Relaxed structures from a DFT study of RhCl adsorbed on Rh(211) precovered with 7.5 O per nm²

They can include metastable forms and reference structures, such as a clean host or a free molecule. Learned potentials proposed many of the starting structures, and made any amorphous part.

A slab (ClO8Rh73), relaxed in rev-vdW-DF2 with the first 36 atoms held:
82
Lattice="10.4379 0 0 -2.0876 10.227 0 0 0 25" pbc="T T F"
Rh 9.394 0.852 6
Rh 7.307 2.557 6
Rh 5.219 4.261 6
Rh 3.131 5.966 6
Rh 1.044 7.67 6
Rh -1.044 9.375 6
Rh 3.479 0 6.778
Rh 1.392 1.704 6.778
Rh -0.696 3.409 6.778
Rh 7.654 5.114 6.778
Rh 5.567 6.818 6.778
Rh 3.479 8.523 6.778
Rh 5.915 0.852 7.556
Rh 3.827 2.557 7.556
Rh 1.74 4.261 7.556
Rh -0.348 5.966 7.556
Rh 8.002 7.67 7.556
Rh 5.915 9.375 7.556
Rh 0 0 8.334
Rh 8.35 1.704 8.334
Rh 6.263 3.409 8.334
Rh 4.175 5.114 8.334
Rh 2.088 6.818 8.334
Rh 0 8.523 8.334
Rh 2.436 0.852 9.112
Rh 0.348 2.557 9.112
Rh 8.698 4.261 9.112
Rh 6.611 5.966 9.112
Rh 4.523 7.67 9.112
Rh 2.436 9.375 9.112
Rh 6.959 0 9.89
Rh 4.871 1.704 9.89
Rh 2.783 3.409 9.89
Rh 0.696 5.114 9.89
Rh -1.392 6.818 9.89
Rh 6.959 8.523 9.89
Rh 7.292 2.551 10.631
Rh 1.033 7.659 10.619
Rh -1.049 9.375 10.618
Rh 9.361 0.856 10.67
Rh 5.202 4.282 10.665
Rh 3.111 5.96 10.674
Rh 1.386 1.702 11.442
Rh 9.731 3.394 11.422
Rh 7.666 5.095 11.431
Rh 3.47 8.504 11.393
Rh 1.399 10.212 11.434
Rh 5.547 6.794 11.467
Rh 5.92 0.851 12.173
Rh 3.847 2.543 12.178
Rh 1.752 4.224 12.177
Rh -0.364 5.977 12.168
Rh 8.007 7.665 12.182
Rh 5.928 9.362 12.168
Rh 6.243 3.473 12.932
Rh -0.022 8.56 12.897
Rh 8.344 10.216 12.89
Rh 1.999 6.894 13.003
Rh 8.274 1.752 13.065
Rh 4.118 5.158 13.135
Rh 6.649 5.919 13.749
Rh 4.546 7.673 13.749
Rh 2.402 0.754 13.789
Rh 8.784 4.339 13.776
Rh 2.489 9.387 13.766
Rh 0.316 2.44 13.857
Rh 5.156 1.771 14.617
Rh 2.961 3.233 14.622
Rh 0.866 4.999 14.603
Rh 7.034 8.443 14.557
Rh 4.969 10.148 14.676
O 7.12 1.897 14.765
Rh -0.988 7.014 14.777
O 0.985 6.959 14.78
O 2.966 5.104 14.864
O -0.438 3.653 15.22
O 3.707 8.696 15.211
O 7.575 6.692 15.297
Rh 0.203 0.256 15.364
O 3.356 1.486 15.366
O 6.685 9.922 15.788
Cl -0.798 8.767 16.528

A slab (ClO8Rh73), relaxed in rev-vdW-DF2 with the first 36 atoms held:
82
Lattice="10.4379 0 0 -2.0876 10.227 0 0 0 25" pbc="T T F"
Rh 9.394 0.852 6
Rh 7.307 2.557 6
Rh 5.219 4.261 6
Rh 3.131 5.966 6
Rh 1.044 7.67 6
Rh -1.044 9.375 6
Rh 3.479 0 6.778
Rh 1.392 1.704 6.778
Rh -0.696 3.409 6.778
Rh 7.654 5.114 6.778
Rh 5.567 6.818 6.778
Rh 3.479 8.523 6.778
Rh 5.915 0.852 7.556
Rh 3.827 2.557 7.556
Rh 1.74 4.261 7.556
Rh -0.348 5.966 7.556
Rh 8.002 7.67 7.556
Rh 5.915 9.375 7.556
Rh 0 0 8.334
Rh 8.35 1.704 8.334
Rh 6.263 3.409 8.334
Rh 4.175 5.114 8.334
Rh 2.088 6.818 8.334
Rh 0 8.523 8.334
Rh 2.436 0.852 9.112
Rh 0.348 2.557 9.112
Rh 8.698 4.261 9.112
Rh 6.611 5.966 9.112
Rh 4.523 7.67 9.112
Rh 2.436 9.375 9.112
Rh 6.959 0 9.89
Rh 4.871 1.704 9.89
Rh 2.783 3.409 9.89
Rh 0.696 5.114 9.89
Rh -1.392 6.818 9.89
Rh 6.959 8.523 9.89
Rh 9.386 0.853 10.636
Rh 5.215 4.243 10.624
Rh 3.142 5.986 10.621
Rh 7.295 2.549 10.698
Rh 1.018 7.659 10.662
Rh -1.066 9.361 10.679
Rh 1.382 1.684 11.444
Rh 9.729 3.392 11.439
Rh 7.646 5.094 11.394
Rh 5.57 6.807 11.418
Rh 3.468 8.513 11.424
Rh 1.377 10.212 11.394
Rh 5.928 0.826 12.171
Rh 3.82 2.545 12.185
Rh 1.759 4.261 12.168
Rh -0.352 5.949 12.23
Rh 7.995 7.676 12.175
Rh 5.899 9.352 12.211
Rh 4.179 5.149 12.887
Rh 2.115 6.802 12.945
Rh -0.019 8.549 13.03
Rh 8.333 1.716 13.069
Rh 6.196 3.379 13.076
Rh 8.336 10.204 13.085
Rh 2.483 0.847 13.747
Rh 8.667 4.271 13.75
Rh 6.582 5.92 13.729
Rh 0.441 2.597 13.823
Rh 4.57 7.653 13.79
Rh 2.457 9.312 13.772
O 9.655 1.173 14.488
Rh 0.781 5.162 14.499
Rh 6.918 8.487 14.532
Rh 4.936 10.132 14.533
Rh 3.057 3.55 14.614
Rh 4.877 1.619 14.706
O 5.043 3.576 14.792
Rh 9.03 6.707 14.821
O -0.047 8.099 14.968
O 3.659 0.146 15.207
O 7.733 5.236 15.187
O 1.284 3.514 15.423
Rh 1.671 7.381 15.423
O 6.393 1.045 15.811
O 7.904 7.897 15.94
Cl 3.864 6.864 15.964

A slab (ClO8Rh73), relaxed in rev-vdW-DF2 with the first 36 atoms held:
82
Lattice="10.4379 0 0 -2.0876 10.227 0 0 0 25" pbc="T T F"
Rh 9.394 0.852 6
Rh 7.307 2.557 6
Rh 5.219 4.261 6
Rh 3.131 5.966 6
Rh 1.044 7.67 6
Rh -1.044 9.375 6
Rh 3.479 0 6.778
Rh 1.392 1.704 6.778
Rh -0.696 3.409 6.778
Rh 7.654 5.114 6.778
Rh 5.567 6.818 6.778
Rh 3.479 8.523 6.778
Rh 5.915 0.852 7.556
Rh 3.827 2.557 7.556
Rh 1.74 4.261 7.556
Rh -0.348 5.966 7.556
Rh 8.002 7.67 7.556
Rh 5.915 9.375 7.556
Rh 0 0 8.334
Rh 8.35 1.704 8.334
Rh 6.263 3.409 8.334
Rh 4.175 5.114 8.334
Rh 2.088 6.818 8.334
Rh 0 8.523 8.334
Rh 2.436 0.852 9.112
Rh 0.348 2.557 9.112
Rh 8.698 4.261 9.112
Rh 6.611 5.966 9.112
Rh 4.523 7.67 9.112
Rh 2.436 9.375 9.112
Rh 6.959 0 9.89
Rh 4.871 1.704 9.89
Rh 2.783 3.409 9.89
Rh 0.696 5.114 9.89
Rh -1.392 6.818 9.89
Rh 6.959 8.523 9.89
Rh 9.373 0.845 10.63
Rh 1.033 7.663 10.619
Rh -1.046 9.382 10.609
Rh 7.298 2.546 10.701
Rh 5.214 4.275 10.678
Rh 3.108 5.957 10.671
Rh 1.382 1.703 11.415
Rh 9.723 3.396 11.424
Rh 7.659 5.108 11.418
Rh 3.472 8.504 11.389
Rh 1.387 10.211 11.411
Rh 5.548 6.79 11.475
Rh 5.894 0.864 12.18
Rh 3.848 2.558 12.161
Rh 1.747 4.228 12.156
Rh -0.377 5.964 12.175
Rh 7.992 7.679 12.208
Rh 5.927 9.367 12.164
Rh 0.058 0.021 12.926
Rh -0.031 8.567 12.905
Rh 1.98 6.858 12.996
Rh 8.386 1.627 13.074
Rh 6.259 3.399 13.087
Rh 4.091 5.198 13.108
Rh 0.373 2.522 13.749
Rh 2.398 9.335 13.726
Rh 2.451 0.828 13.779
Rh 6.594 5.998 13.792
Rh 4.532 7.702 13.753
Rh 8.766 4.258 13.88
Rh 4.885 1.637 14.47
Rh 2.89 3.289 14.615
Rh 0.846 4.987 14.623
Rh 4.72 10.185 14.567
O 6.948 4.268 14.72
Rh -1.029 6.945 14.688
Rh 6.997 8.868 14.669
O 8.582 0.616 14.848
O 0.946 6.909 14.797
O 3.025 5.146 14.872
O 7.518 7.06 15.199
O 3.571 8.725 15.207
Rh -1.023 9.428 15.194
O -0.359 3.565 15.257
O 3.199 1.592 15.489
Cl -0.99 9.464 17.401

A slab (ClO8Rh73), relaxed in rev-vdW-DF2 with the first 36 atoms held:
82
Lattice="10.4379 0 0 -2.0876 10.227 0 0 0 25" pbc="T T F"
Rh 9.394 0.852 6
Rh 7.307 2.557 6
Rh 5.219 4.261 6
Rh 3.131 5.966 6
Rh 1.044 7.67 6
Rh -1.044 9.375 6
Rh 3.479 0 6.778
Rh 1.392 1.704 6.778
Rh -0.696 3.409 6.778
Rh 7.654 5.114 6.778
Rh 5.567 6.818 6.778
Rh 3.479 8.523 6.778
Rh 5.915 0.852 7.556
Rh 3.827 2.557 7.556
Rh 1.74 4.261 7.556
Rh -0.348 5.966 7.556
Rh 8.002 7.67 7.556
Rh 5.915 9.375 7.556
Rh 0 0 8.334
Rh 8.35 1.704 8.334
Rh 6.263 3.409 8.334
Rh 4.175 5.114 8.334
Rh 2.088 6.818 8.334
Rh 0 8.523 8.334
Rh 2.436 0.852 9.112
Rh 0.348 2.557 9.112
Rh 8.698 4.261 9.112
Rh 6.611 5.966 9.112
Rh 4.523 7.67 9.112
Rh 2.436 9.375 9.112
Rh 6.959 0 9.89
Rh 4.871 1.704 9.89
Rh 2.783 3.409 9.89
Rh 0.696 5.114 9.89
Rh -1.392 6.818 9.89
Rh 6.959 8.523 9.89
Rh 9.384 0.85 10.623
Rh -1.04 9.379 10.607
Rh 7.295 2.53 10.694
Rh 5.235 4.263 10.658
Rh 3.119 5.95 10.694
Rh 1.027 7.646 10.65
Rh 1.38 1.693 11.408
Rh 9.724 3.394 11.403
Rh 7.65 5.099 11.447
Rh 5.559 6.816 11.416
Rh 3.472 8.491 11.422
Rh 1.398 10.213 11.414
Rh 5.884 0.845 12.176
Rh 3.837 2.579 12.151
Rh 1.756 4.228 12.185
Rh -0.372 5.984 12.211
Rh 8.007 7.667 12.194
Rh 5.918 9.348 12.174
Rh -0.003 8.568 12.929
Rh -2.036 10.212 12.904
Rh 6.368 3.417 13.046
Rh 8.387 1.606 13.061
Rh 4.167 5.08 13.075
Rh 2.007 6.829 13.053
Rh 0.331 2.477 13.741
Rh 2.405 9.382 13.742
Rh 2.449 0.854 13.753
Rh 8.747 4.297 13.777
Rh 6.67 5.981 13.762
Rh 4.484 7.638 13.87
Rh 2.76 3.351 14.467
Rh 4.859 1.752 14.586
Rh 0.744 4.909 14.584
Rh 7.065 8.842 14.635
Rh 4.741 10.157 14.577
O 4.904 5.9 14.72
O 8.617 0.568 14.827
Rh -0.894 6.906 14.84
O 6.383 2.8 14.879
O 1.142 6.76 14.874
O -0.492 3.522 15.212
O 7.6 7.031 15.15
Rh -0.96 9.471 15.186
O 3.535 8.782 15.251
O 3.129 1.676 15.474
Cl -0.709 8.102 17.011

A slab (ClO8Rh73), relaxed in rev-vdW-DF2 with the first 36 atoms held:
82
Lattice="10.4379 0 0 -2.0876 10.227 0 0 0 25" pbc="T T F"
Rh 9.394 0.852 6
Rh 7.307 2.557 6
Rh 5.219 4.261 6
Rh 3.131 5.966 6
Rh 1.044 7.67 6
Rh -1.044 9.375 6
Rh 3.479 0 6.778
Rh 1.392 1.704 6.778
Rh -0.696 3.409 6.778
Rh 7.654 5.114 6.778
Rh 5.567 6.818 6.778
Rh 3.479 8.523 6.778
Rh 5.915 0.852 7.556
Rh 3.827 2.557 7.556
Rh 1.74 4.261 7.556
Rh -0.348 5.966 7.556
Rh 8.002 7.67 7.556
Rh 5.915 9.375 7.556
Rh 0 0 8.334
Rh 8.35 1.704 8.334
Rh 6.263 3.409 8.334
Rh 4.175 5.114 8.334
Rh 2.088 6.818 8.334
Rh 0 8.523 8.334
Rh 2.436 0.852 9.112
Rh 0.348 2.557 9.112
Rh 8.698 4.261 9.112
Rh 6.611 5.966 9.112
Rh 4.523 7.67 9.112
Rh 2.436 9.375 9.112
Rh 6.959 0 9.89
Rh 4.871 1.704 9.89
Rh 2.783 3.409 9.89
Rh 0.696 5.114 9.89
Rh -1.392 6.818 9.89
Rh 6.959 8.523 9.89
Rh 7.298 2.56 10.636
Rh 3.125 5.948 10.636
Rh 1.027 7.667 10.622
Rh 9.361 0.832 10.701
Rh 5.197 4.27 10.665
Rh -1.071 9.38 10.659
Rh 1.366 1.695 11.433
Rh 9.723 3.383 11.406
Rh 7.66 5.104 11.435
Rh 3.485 8.515 11.379
Rh 1.365 10.218 11.395
Rh 5.544 6.789 11.454
Rh 5.905 0.841 12.193
Rh 3.843 2.548 12.167
Rh 1.746 4.254 12.169
Rh -0.344 5.977 12.171
Rh 8.028 7.657 12.178
Rh 5.911 9.345 12.216
Rh 6.248 3.457 12.942
Rh 2.05 6.847 12.917
Rh 0.012 0.081 13.048
Rh -0.024 8.539 12.984
Rh 8.249 1.741 13.085
Rh 4.121 5.124 13.104
Rh 2.395 9.368 13.624
Rh 2.448 0.807 13.719
Rh 4.552 7.624 13.719
Rh 0.369 2.598 13.773
Rh 8.72 4.269 13.774
Rh 6.641 5.916 13.751
Rh 5.134 1.744 14.608
Rh 2.946 3.284 14.638
Rh 0.914 5.103 14.572
Rh -1.263 6.829 14.612
Rh 7.029 8.523 14.6
Rh 4.708 9.935 14.738
O 7.11 1.629 14.797
O 9.817 0.005 14.874
O 3.007 5.172 14.865
O -0.462 3.709 15.185
O 3.306 1.527 15.337
O 7.333 6.776 15.382
Rh 2.13 7.761 15.527
O 0.414 6.776 15.605
O 4.04 8.235 15.552
Cl 1.553 9.142 17.213

A slab (O8Rh72), relaxed in rev-vdW-DF2 with the first 36 atoms held:
80
Lattice="10.4379 0 0 -2.0876 10.227 0 0 0 25" pbc="T T F"
Rh 9.394 0.852 6
Rh 7.307 2.557 6
Rh 5.219 4.261 6
Rh 3.131 5.966 6
Rh 1.044 7.67 6
Rh -1.044 9.375 6
Rh 3.479 0 6.778
Rh 1.392 1.704 6.778
Rh -0.696 3.409 6.778
Rh 7.654 5.114 6.778
Rh 5.567 6.818 6.778
Rh 3.479 8.523 6.778
Rh 5.915 0.852 7.556
Rh 3.827 2.557 7.556
Rh 1.74 4.261 7.556
Rh -0.348 5.966 7.556
Rh 8.002 7.67 7.556
Rh 5.915 9.375 7.556
Rh 0 0 8.334
Rh 8.35 1.704 8.334
Rh 6.263 3.409 8.334
Rh 4.175 5.114 8.334
Rh 2.088 6.818 8.334
Rh 0 8.523 8.334
Rh 2.436 0.852 9.112
Rh 0.348 2.557 9.112
Rh 8.698 4.261 9.112
Rh 6.611 5.966 9.112
Rh 4.523 7.67 9.112
Rh 2.436 9.375 9.112
Rh 6.959 0 9.89
Rh 4.871 1.704 9.89
Rh 2.783 3.409 9.89
Rh 0.696 5.114 9.89
Rh -1.392 6.818 9.89
Rh 6.959 8.523 9.89
Rh 9.386 0.842 10.642
Rh 5.212 4.241 10.632
Rh 3.143 5.981 10.607
Rh 1.025 7.66 10.632
Rh 7.287 2.542 10.706
Rh -1.054 9.352 10.706
Rh 1.378 1.687 11.444
Rh 9.727 3.391 11.445
Rh 7.64 5.088 11.402
Rh 5.576 6.803 11.404
Rh 3.463 8.529 11.405
Rh 1.37 10.208 11.401
Rh 5.927 0.84 12.169
Rh 3.804 2.546 12.197
Rh 1.752 4.277 12.183
Rh -0.354 5.941 12.195
Rh 7.987 7.681 12.169
Rh 5.915 9.376 12.198
Rh 4.166 5.17 12.897
Rh 2.145 6.82 12.898
Rh 8.33 1.711 13.084
Rh 6.173 3.385 13.094
Rh -0.005 8.429 13.094
Rh -2.078 10.21 13.084
Rh 6.549 5.956 13.746
Rh 4.555 7.71 13.685
Rh 2.438 9.312 13.746
Rh 2.452 0.786 13.753
Rh 0.417 2.64 13.827
Rh 8.631 4.265 13.754
O 9.664 1.184 14.489
Rh 6.867 8.529 14.532
Rh 4.894 10.141 14.532
Rh 3.014 3.573 14.582
Rh 0.808 5.369 14.581
Rh 4.816 1.605 14.715
Rh 8.961 6.746 14.715
O 5.001 3.557 14.801
O 0.401 7.314 14.8
O 3.627 0.082 15.193
O 7.706 5.277 15.193
O 1.233 3.64 15.36
O 6.293 0.964 15.85
O 8.038 8.068 15.846
